Relaxed crystal structures

CsGaTe2 (I-42d), relaxed in r2SCAN+rVV10:
{"group": "I-42d", "cell": {"a": 8.267, "c": 9.048}, "sites": [["Cs", "4a", 0, 0, 0], ["Ga", "4b", 0, 0, 0.5], ["Te", "8d", 0.3568, 0.25, 0.125]]}

Ga8SnGeSb4Te2 (P-42m), relaxed in r2SCAN+rVV10:
{"group": "P-42m", "cell": {"a": 6.078, "c": 12.188}, "sites": [["Ge", "1a", 0, 0, 0], ["Sn", "1b", 0.5, 0.5, 0.5], ["Te", "1c", 0, 0, 0.5], ["Te", "1d", 0.5, 0.5, 0], ["Ga", "4n", 0.23, 0.23, 0.1197], ["Ga", "4n", 0.7388, 0.7388, 0.6292], ["Sb", "4m", 0, 0.5, 0.245]]}
